Relaxed point defects in MgHgTe2 (R3m)

Each is one defect in a periodic cell, named by the atoms that it adds and removes. Nearby atoms may have rearranged, and its site needn't be the most stable one. Unless it was free, the lattice is the bulk crystal's, which may come from another functional.

One interstitial S atom (Hg12Mg12STe24, charge -2), relaxed in r2SCAN+rVV10:
49
Lattice="-9.197 2.6549 -7.4349 -2.2992 -9.2923 -7.4349 -11.4962 1.3275 7.4349" pbc="T T T"
Hg -11.494 -3.966 -11.229
Te -9.23 -5.352 -10.28
Te -13.852 -5.185 -10.219
Mg -9.16 -5.307 -7.477
Mg -11.898 -1.174 -7.488
Mg -13.787 -5.414 -7.433
Mg -4.676 -5.413 -7.387
Mg -18.336 -5.246 -7.398
Mg -7.011 -1.368 -7.388
Mg -15.794 -1.18 -7.446
Te -6.95 -6.882 -6.763
Te -9.42 -2.607 -6.764
Te -11.454 -6.639 -6.606
Te -18.244 -2.588 -6.614
Te -11.28 1.426 -6.43
Te -13.838 -2.944 -6.334
Hg -7.013 -6.641 -3.981
Hg -9.25 -2.806 -3.983
Hg -16.04 -6.533 -3.85
Hg -18.415 -2.691 -3.801
Hg -6.871 1.286 -3.811
Hg -11.512 -6.673 -3.742
Hg -4.576 -2.637 -3.672
Hg -13.785 -2.631 -3.556
Hg -11.199 1.472 -3.632
Hg -16.057 1.301 -3.549
Te -7.019 -4.073 -2.944
Te -2.166 -3.996 -2.924
Te -4.523 0.114 -2.918
Te -9.093 -0.155 -2.791
Te -13.661 0.06 -2.785
Te -9.207 -7.957 -2.74
Te -16.126 -3.968 -2.728
Te -11.488 -4.035 -2.743
Te -18.381 -0.068 -2.73
S -4.662 -2.712 -0.862
Mg -13.712 -7.93 -0.055
Mg -11.399 -4 0.034
Mg -4.644 -0.454 -0.049
Mg -13.931 -0.108 -0.029
Mg -9.245 0.022 -0.005
Te -13.755 -5.282 0.786
Te -16.216 -1.414 0.838
Te -11.55 -1.32 0.753
Te -13.803 2.56 0.759
Te -18.333 2.654 0.775
Te -7.141 -1.259 1.106
Hg -11.373 -1.395 3.574
Te -11.518 1.281 4.577

One interstitial S atom (Hg12Mg12STe24), loosely relaxed in r2SCAN+rVV10:
49
Lattice="-9.197 2.6549 -7.4349 -2.2992 -9.2923 -7.4349 -11.4962 1.3275 7.4349" pbc="T T T"
Hg -11.555 -3.916 -11.256
Te -13.825 -5.252 -10.277
Te -9.277 -5.295 -10.294
S -13.602 -2.531 -7.69
Mg -11.505 -1.328 -7.601
Mg -18.425 -5.291 -7.527
Mg -9.223 -5.287 -7.499
Mg -13.836 -5.026 -7.425
Mg -15.881 -1.464 -7.422
Te -11.572 -6.557 -6.706
Te -6.913 -6.617 -6.693
Te -18.366 -2.648 -6.658
Te -9.233 -2.631 -6.661
Te -11.526 1.302 -6.675
Te -16.109 -6.558 -6.647
Te -14.623 -3.104 -5.33
Hg -11.576 -6.668 -3.895
Hg -6.922 -6.628 -3.855
Hg -16.195 1.33 -3.907
Hg -11.406 1.464 -3.856
Hg -16.208 -6.567 -3.82
Hg -18.449 -2.728 -3.836
Hg -4.578 -2.678 -3.798
Hg -9.042 -2.602 -3.836
Hg -6.902 1.362 -3.833
Hg -13.048 -2.183 -3.191
Te -2.198 -3.906 -2.955
Te -9.244 -7.957 -2.904
Te -18.404 -0.044 -2.867
Te -9.208 0.025 -2.875
Te -4.651 -0.012 -2.859
Te -6.871 -4.001 -2.837
Te -16.117 -3.941 -2.817
Te -11.222 -4.102 -2.706
Te -13.798 0.36 -2.699
Mg -18.42 0.025 -0.074
Mg -9.177 0.046 -0.081
Mg -4.615 0.009 -0.065
Mg -16.091 -3.941 -0.013
Mg -11.464 -3.975 0.071
Mg -13.805 0.081 0.078
Te -6.894 -1.387 0.721
Te -13.805 -5.301 0.77
Te -16.117 -1.287 0.786
Te -11.473 -1.279 0.752
Te -18.419 2.676 0.761
Hg -11.387 -1.232 3.582
Te -11.573 1.391 4.566
Mg -11.525 1.334 7.358
